Relaxed surfaces of OsAs2 (Pnnm)

Miller indices refer to the conventional cell with roughly a = 5.4 Å, b = 6.2 Å, c = 3.0 Å. A slab's termination, or an adsorbate's site, needn't be the most stable one. Unless it was free, the lattice is the bulk crystal's, which may come from another functional.

A (101) slab (20 As and 10 Os atoms), relaxed in r2SCAN:
30
Lattice="6.2083 0 0 0 6.2152 0 0 0 25.8961" pbc="T T F"
As 3.956 2.25 7.264
As 5.357 5.358 7.264
Os 6.117 1.378 7.754
Os 3.195 4.485 7.754
As 2.244 0.533 7.95
As 0.86 3.641 7.95
As 5.362 0.675 9.884
As 3.951 3.783 9.884
Os 0.02 2.991 10.301
Os 3.084 6.099 10.301
As 2.273 2.151 10.737
As 0.831 5.259 10.737
As 5.386 2.172 12.496
As 3.927 5.28 12.496
Os 3.104 1.357 12.948
Os 0 4.464 12.948
As 0.822 0.541 13.4
As 2.282 3.649 13.4
As 3.935 0.562 15.159
As 5.378 3.669 15.159
Os 3.125 2.83 15.596
Os 6.188 5.937 15.596
As 0.847 2.038 16.012
As 2.257 5.145 16.012
As 3.964 2.18 17.946
As 5.349 5.288 17.946
Os 0.091 1.335 18.142
Os 3.013 4.443 18.142
As 2.253 0.463 18.632
As 0.852 3.57 18.632

A (110) slab (16 As and 8 Os atoms), relaxed in r2SCAN:
24
Lattice="3.0411 0 0 0 8.2415 0 0 0 30.4066" pbc="T T F"
As 0 6.073 7.656
As 1.521 1.758 8.328
Os 0 3.606 9.09
Os 1.521 7.61 9.057
As 1.521 5.311 10.004
As 0 8.189 10.921
As 0 2.45 11.244
As 1.521 5.326 12.45
Os 1.521 3.002 13.155
Os 0 7.128 13.164
As 1.521 0.684 13.955
As 0 3.545 15.039
As 0 6.038 15.367
As 1.521 0.657 16.452
Os 0 2.455 17.243
Os 1.521 6.581 17.251
As 1.521 4.257 17.956
As 0 7.132 19.163
As 0 1.393 19.485
As 1.521 4.271 20.402
Os 1.521 1.973 21.349
Os 0 5.977 21.316
As 1.521 7.825 22.078
As 0 3.51 22.751

A (010) slab (12 As and 6 Os atoms), relaxed in r2SCAN:
18
Lattice="3.0411 0 0 0 5.4203 0 0 0 31.5596" pbc="T T F"
As 0 0.957 7.113
Os 1.521 2.643 8.15
As 0 4.497 8.818
As 1.521 1.785 10.309
Os 0 0.003 11.128
As 1.521 3.66 11.958
As 0 0.929 13.403
Os 1.521 2.712 14.225
As 0 4.496 15.06
As 1.521 1.786 16.5
Os 0 0.001 17.335
As 1.521 3.639 18.157
As 0 0.95 19.602
Os 1.521 2.713 20.432
As 0 4.495 21.251
As 1.521 1.787 22.742
Os 0 5.353 23.41
As 1.521 3.667 24.447

A (001) slab (40 As and 20 Os atoms), relaxed in r2SCAN:
60
Lattice="6.2083 0 0 0 10.8406 0 0 0 29.5857" pbc="T T F"
As 2.234 4.501 7.201
As 3.974 6.34 7.201
Os 0 5.42 7.281
As 5.363 3.659 8.614
As 0.846 7.182 8.614
As 0.895 1.815 8.825
Os 3.021 2.842 8.812
Os 3.188 7.999 8.812
As 5.313 9.026 8.825
As 3.915 0.949 10.103
As 2.293 9.892 10.103
Os 0 0 10.189
As 2.259 4.513 10.293
Os 0 5.42 10.274
As 3.949 6.328 10.293
As 0.86 1.777 11.758
Os 3.127 2.696 11.767
As 5.397 3.629 11.755
As 0.811 7.212 11.755
Os 3.081 8.144 11.767
As 5.348 9.064 11.758
Os 0 0 13.244
As 3.932 0.921 13.252
As 2.28 4.49 13.284
Os 0 5.42 13.286
As 3.928 6.351 13.284
As 2.276 9.919 13.252
As 0.832 1.781 14.794
Os 3.104 2.71 14.793
As 5.377 3.64 14.791
As 0.832 7.201 14.791
Os 3.104 8.13 14.793
As 5.377 9.06 14.794
Os 0 0 16.299
As 3.928 0.931 16.302
As 2.276 4.499 16.333
Os 0 5.42 16.342
As 3.932 6.342 16.333
As 2.28 9.91 16.302
As 0.811 1.791 17.831
Os 3.081 2.724 17.818
As 5.348 3.643 17.827
As 0.86 7.197 17.827
Os 3.127 8.117 17.818
As 5.397 9.049 17.831
Os 0 0 19.312
As 3.949 0.908 19.292
As 2.259 9.933 19.292
Os 0 5.42 19.396
As 2.293 4.472 19.483
As 3.915 6.369 19.483
Os 3.188 2.579 20.773
As 5.313 3.605 20.761
As 0.895 7.235 20.761
Os 3.021 8.262 20.773
As 0.846 1.762 20.972
As 5.363 9.079 20.972
Os 0 0 22.305
As 3.974 0.92 22.385
As 2.234 9.921 22.385
